Relaxed point defects in CsScBeSe3 (Cmcm)

Each is one defect in a periodic cell, named by the atoms that it adds and removes. Nearby atoms may have rearranged, and its site needn't be the most stable one. Unless it was free, the lattice is the bulk crystal's, which may come from another functional.

As in place of one Se atom (AsBe8Cs8Sc8Se23, charge +1), loosely relaxed in r2SCAN:
48
Lattice="5.8317 -8.015 0 3.8878 0 -10.3498 9.7194 8.015 0" pbc="T T T"
Sc 12.08 -0.077 -10.346
Sc 7.365 -0.036 -10.311
Sc 19.344 0.017 -10.336
As 9.708 -1.221 -9.92
Se 11.664 6.242 -9.652
Se 13.756 -1.867 -9.619
Se 5.697 -1.818 -9.591
Cs 11.629 -4.14 -7.779
Be 9.718 -0.42 -7.799
Se 11.783 0.795 -7.781
Se 15.565 0.76 -7.773
Se 9.688 -7.225 -7.741
Cs 7.745 -4.172 -7.726
Be 5.762 -0.58 -7.702
Be 13.679 -0.625 -7.73
Be 17.488 -0.591 -7.741
Se 7.657 0.84 -7.748
Cs 9.756 3.786 -7.613
Cs 13.601 3.83 -7.645
Se 9.721 -1.706 -6.002
Se 13.623 -1.767 -5.839
Se 5.814 -1.727 -5.813
Se 11.657 6.275 -5.845
Sc 7.786 0.01 -5.193
Sc 11.688 0.004 -5.221
Sc 15.552 0.011 -5.174
Sc 3.853 0.021 -5.141
Se 7.753 -6.221 -4.507
Se 9.739 1.756 -4.532
Se 13.611 1.756 -4.501
Se 5.834 1.717 -4.342
Cs 5.804 -3.766 -2.687
Cs 11.66 4.189 -2.663
Cs 9.742 -3.855 -2.601
Se 3.773 -0.784 -2.587
Se 7.884 -0.822 -2.626
Se 11.689 -0.768 -2.615
Se 15.537 -0.745 -2.579
Be 5.834 0.379 -2.6
Be 1.885 0.64 -2.618
Be 9.773 0.595 -2.645
Be 13.611 0.606 -2.608
Cs 7.802 4.189 -2.611
Se 7.676 -6.185 -0.708
Se 9.812 1.793 -0.741
Se 13.602 1.786 -0.693
Se 5.846 1.127 -0.47
Sc 11.756 0.001 -0.022

As in place of one Se atom (AsBe8Cs8Sc8Se23, atomic moments summing to 0.5 μB), loosely relaxed in r2SCAN:
48
Lattice="5.8317 -8.015 0 3.8878 0 -10.3498 9.7194 8.015 0" pbc="T T T"
Sc 7.793 -0.02 -10.341
Sc 11.658 -0.001 -10.347
Sc 15.541 0.04 -10.347
Se 5.833 -1.756 -9.678
Se 9.734 -1.773 -9.664
Se 13.614 -1.743 -9.666
Se 11.668 6.323 -9.626
Cs 7.775 -4.212 -7.782
Cs 11.671 -4.208 -7.773
Be 9.732 -0.617 -7.761
Be 13.585 -0.6 -7.756
As 3.88 0.618 -7.76
Se 7.809 0.753 -7.755
Se 11.652 0.764 -7.755
Cs 9.711 3.815 -7.775
Be 5.859 -0.612 -7.744
Be 17.349 -0.565 -7.722
Se 15.481 0.8 -7.745
Cs 13.582 3.861 -7.748
Se 9.729 -1.779 -5.857
Se 11.632 6.272 -5.855
Se 5.847 -1.795 -5.839
Se 13.603 -1.753 -5.85
Sc 3.894 -0.026 -5.171
Sc 7.782 -0.03 -5.178
Sc 11.654 -0.009 -5.166
Sc 15.534 0.025 -5.146
Se 7.777 -6.262 -4.485
Se 5.833 1.734 -4.511
Se 9.713 1.74 -4.495
Se 13.588 1.76 -4.488
Cs 5.839 -3.831 -2.598
Cs 9.729 -3.828 -2.625
Se 3.89 -0.774 -2.569
Se 7.783 -0.769 -2.583
Se 11.664 -0.761 -2.571
Se 15.541 -0.756 -2.59
Be 1.955 0.6 -2.584
Be 5.823 0.587 -2.592
Be 9.714 0.604 -2.581
Be 13.598 0.614 -2.579
Cs 7.769 4.187 -2.613
Cs 11.656 4.197 -2.585
Se 7.804 -6.252 -0.678
Se 5.836 1.754 -0.694
Se 9.707 1.77 -0.683
Se 13.603 1.781 -0.689
Sc 5.855 -7.973 -0.018

As in place of one Se atom (AsBe16Cs16Sc16Se47, charge -1), relaxed in r2SCAN:
96
Lattice="7.7755 0 -10.3498 -7.7755 0 -10.3498 0 16.03 0" pbc="T T T"
Sc 0 0.016 -20.59
Se -0.001 6.259 -20.009
As 0 0.805 -18.112
Be 0 7.419 -18.112
Cs 0.001 11.884 -18.113
Be -1.851 15.439 -18.112
Be 1.851 15.439 -18.113
Se 0 6.26 -16.215
Se -1.956 14.246 -16.201
Se 1.957 14.245 -16.201
Sc 0.001 0.017 -15.635
Sc -1.943 8.012 -15.526
Sc 1.943 8.012 -15.526
Sc -3.872 16.021 -15.534
Sc 3.872 16.021 -15.534
Se -1.96 1.758 -14.826
Se 1.959 1.758 -14.826
Se -3.888 9.766 -14.834
Se 0 9.767 -14.836
Se 3.887 9.767 -14.834
Be -1.937 0.597 -12.934
Be 1.937 0.597 -12.934
Cs -3.888 4.149 -12.937
Cs 0 4.144 -12.946
Cs 3.888 4.15 -12.937
Se -1.943 7.234 -12.938
Se 1.943 7.234 -12.938
Be -3.888 8.605 -12.937
Be 0 8.606 -12.938
Be 3.888 8.605 -12.937
Cs -5.837 12.231 -12.927
Cs -1.938 12.231 -12.946
Cs 1.939 12.231 -12.947
Cs 5.837 12.231 -12.926
Se -3.888 15.263 -12.937
Se 0 15.276 -12.937
Se 3.888 15.263 -12.937
Se -5.815 1.758 -11.049
Se -1.945 1.754 -11.022
Se 1.945 1.753 -11.022
Se 5.817 1.758 -11.048
Se -3.888 9.767 -11.041
Se 0 9.767 -11.041
Se 3.888 9.767 -11.041
Sc -1.945 8.013 -10.351
Sc 1.945 8.013 -10.351
Sc 0 16.017 -10.369
Sc -5.833 8.012 -10.349
Sc 5.833 8.013 -10.349
Sc -3.903 16.021 -10.341
Sc 3.904 16.021 -10.341
Se -3.888 6.259 -9.66
Se 0 6.258 -9.661
Se 3.887 6.259 -9.66
Se -5.819 14.244 -9.674
Se 5.818 14.245 -9.674
Se -1.942 14.261 -9.668
Se 1.942 14.261 -9.668
Se 0 0.748 -7.763
Se -3.868 0.75 -7.762
Se 3.868 0.751 -7.763
Cs -5.83 3.775 -7.763
Cs -1.945 3.799 -7.763
Cs 1.945 3.799 -7.764
Cs 5.83 3.775 -7.763
Be -3.89 7.419 -7.763
Be 0 7.418 -7.763
Be 3.89 7.419 -7.763
Se -5.832 8.792 -7.762
Se -1.944 8.788 -7.762
Se 1.944 8.788 -7.762
Se 5.832 8.792 -7.762
Cs -3.896 11.877 -7.763
Cs 0 11.865 -7.763
Cs 3.895 11.877 -7.763
Be -1.943 15.425 -7.763
Be 1.943 15.425 -7.763
Se -3.888 6.26 -5.865
Se 0 6.259 -5.864
Se 3.888 6.26 -5.864
Se -1.942 14.262 -5.857
Se 1.942 14.262 -5.856
Sc -1.945 8.013 -5.174
Sc 1.945 8.013 -5.174
Sc 0 16.017 -5.156
Se -1.945 1.752 -4.503
Se 1.945 1.753 -4.503
Se 0 9.766 -4.484
Be -1.937 0.597 -2.59
Be 1.936 0.597 -2.591
Cs 0 4.144 -2.578
Se -1.943 7.234 -2.587
Se 1.943 7.234 -2.587
Be 0 8.606 -2.586
Se 0 15.276 -2.588
Se 0.001 9.768 -0.689
